Relaxed structures from a DFT study of the aqueous cleavage of the Hf-O bond of Hf(OH)3-OY(OH)2(H2O) (a cluster model of doped or mixed HfO2) by HF with H3O⁺; 3 further explicit waters, its parts already together

They can include metastable forms and fragments. Learned potentials proposed many of the starting structures.

The reactants' complex (1 F, 17 H, 1 Hf, 11 O and 1 Y atoms, charge +1, singlet), relaxed in B3LYP-D4 in a continuum of water:
31
pbc="F F F"
O -1.28 -0.771 1.715
Y 0.582 -0.005 0.544
O 2.581 0.994 -0.128
O -0.164 2.184 0.748
O -0.737 -0.075 -1.265
Hf -2.79 0.61 -1.525
O -2.599 -0.109 -3.409
O -3.227 -0.686 0.016
O -2.009 2.455 -1.036
F 3.405 -2.344 1.493
O -4.641 1.26 -1.725
O 1.707 -0.733 2.492
O 1.587 -1.977 -0.248
O 4.753 -0.395 0.439
H -2.102 -0.801 1.119
H 3.446 0.509 0.049
H -0.442 2.526 1.611
H -0.912 2.384 0.087
H -3.348 -0.068 -4.021
H -4.127 -0.702 0.372
H -2.614 3.204 -0.938
H -0.417 -0.644 -1.982
H -5.541 1.578 -1.828
H 2.739 1.933 0.052
H -1.251 -1.597 2.221
H 1.192 -1.117 3.218
H 2.421 -1.404 2.249
H 2.361 -2.238 0.344
H 1.883 -2.052 -1.168
H 4.319 -1.199 0.846
H 5.225 -0.721 -0.342

The products' complex (1 F, 17 H, 1 Hf, 11 O and 1 Y atoms, charge +1, singlet), relaxed in B3LYP-D4 in a continuum of water:
31
pbc="F F F"
O 2.915 -2.636 -0.141
Y 1.339 -1.416 0.477
O -0.417 -2.956 0.924
O 2.117 -1.593 2.717
O -0.215 -0.06 1.704
Hf -1.123 2.512 -0.764
O -1.974 3.803 -2.06
O -0.44 1.248 -2.252
O -2.15 0.933 0.101
F -1.706 3.747 0.732
O 0.831 2.793 -0.193
O 2.292 0.649 0.003
O 0.148 -1.179 -1.521
O -2.361 -1.717 -0.498
H 3.701 -3.187 -0.203
H -0.294 -3.879 0.648
H 3.025 -1.847 2.946
H 1.793 -1.041 3.446
H -1.933 3.625 -3.011
H 0.085 1.54 -3.009
H -2.926 1.155 0.638
H 0.132 0.702 2.191
H -2.396 -0.743 -0.302
H -1.25 -2.643 0.486
H 1.023 3.428 0.512
H 3.036 0.726 -0.613
H 1.745 1.499 -0.078
H -0.757 -1.545 -1.412
H -0.017 -0.23 -1.834
H -3.243 -1.975 -0.803
H -0.98 0.288 1.168

An intermediate (1 F, 17 H, 1 Hf, 11 O and 1 Y atoms, charge +1, singlet), relaxed in B3LYP-D4 in a continuum of water:
31
pbc="F F F"
O -1.589 -0.465 3.393
Y -0.57 -0.921 1.62
O 0.589 -1.966 -0.202
O 1.581 -0.081 2.16
O -0.659 0.999 0.417
Hf -0.709 1.379 -1.705
O -0.59 1.759 -3.644
O 0.956 0.061 -1.788
O -2.207 -0.019 -1.778
F -1.838 3.014 -1.322
O 0.969 2.908 -1.178
O -2.428 -1.546 0.314
O -0.07 -3.094 2.491
O 2.64 1.079 -0.018
H -2.066 -0.409 4.226
H 0.751 -1.256 -0.903
H 2.068 0.338 1.397
H 2.214 -0.658 2.613
H -0.394 1.949 -4.564
H 1.326 -0.122 -2.664
H -2.536 -0.36 -2.622
H -0.451 1.78 0.951
H 1.7 2.48 -0.668
H 0.143 -2.699 -0.651
H 0.706 3.698 -0.68
H -3.305 -1.447 0.714
H -2.428 -0.989 -0.532
H 0.635 -3.663 2.145
H -0.167 -3.318 3.43
H 2.145 0.578 -0.731
H 3.584 0.992 -0.222

An intermediate (1 F, 17 H, 1 Hf, 11 O and 1 Y atoms, charge +1, singlet), relaxed in B3LYP-D4 in a continuum of water:
31
pbc="F F F"
O 2.399 -3.321 -0.455
Y 1.037 -1.806 -0.078
O -0.365 -3.22 1.213
O 1.801 -0.74 1.886
O -0.916 -0.312 0.439
Hf -1.312 1.922 -0.814
O -1.199 2.715 1.138
O -1.15 0.492 -2.336
O 0.771 2.042 -0.747
F -3.239 1.437 -0.427
O -1.763 3.535 -1.897
O 2.186 -0.057 -1.102
O -0.293 -1.89 -1.98
O -0.164 0.902 2.693
H 2.946 -4.095 -0.618
H -1.011 -2.859 1.841
H 2.688 -0.348 1.892
H 1.184 -0.062 2.269
H -2.019 3.036 1.539
H -1.406 0.721 -3.241
H 1.199 2.586 -0.071
H -0.797 -0.012 1.381
H -0.538 1.704 2.198
H -0.033 -4.043 1.608
H -1.134 4.177 -2.254
H 2.417 -0.147 -2.039
H 1.658 0.818 -1.008
H -0.659 -0.957 -2.203
H 0.07 -2.262 -2.798
H -0.61 0.857 3.551
H -1.748 -0.813 0.418

An intermediate (1 F, 17 H, 1 Hf, 11 O and 1 Y atoms, charge +1, singlet), relaxed in B3LYP-D4 in a continuum of water:
31
pbc="F F F"
O -0.993 0.816 -3.647
Y -0.504 0.337 -1.348
O 0.891 2.218 -1.625
O 0.004 -1.744 -2.352
O 0.923 -0.273 0.096
Hf 0.665 -0.513 1.999
O -0.911 0.732 2.564
O -0.749 -2.054 1.642
O 1.936 -1.836 2.907
F 1.922 1.037 2.547
O 1.9 3.031 0.719
O -2.17 -1.011 -0.323
O 0.033 -3.602 -0.438
O -1.58 1.789 0.207
H -0.83 1.706 -4
H 0.581 2.999 -2.108
H 0.038 -2.487 -1.678
H -0.552 -2.061 -3.081
H -0.776 1.418 3.233
H -1.204 -2.514 2.362
H -0.221 -3.09 0.378
H 2.697 -1.571 3.442
H 1.295 2.549 -0.771
H -0.709 0.2 -4.343
H 2.799 3.389 0.671
H -1.745 -1.46 0.475
H 1.943 2.309 1.39
H -2.945 -0.54 0.019
H 0.922 -3.943 -0.258
H -1.271 2.707 0.178
H -1.387 1.463 1.142
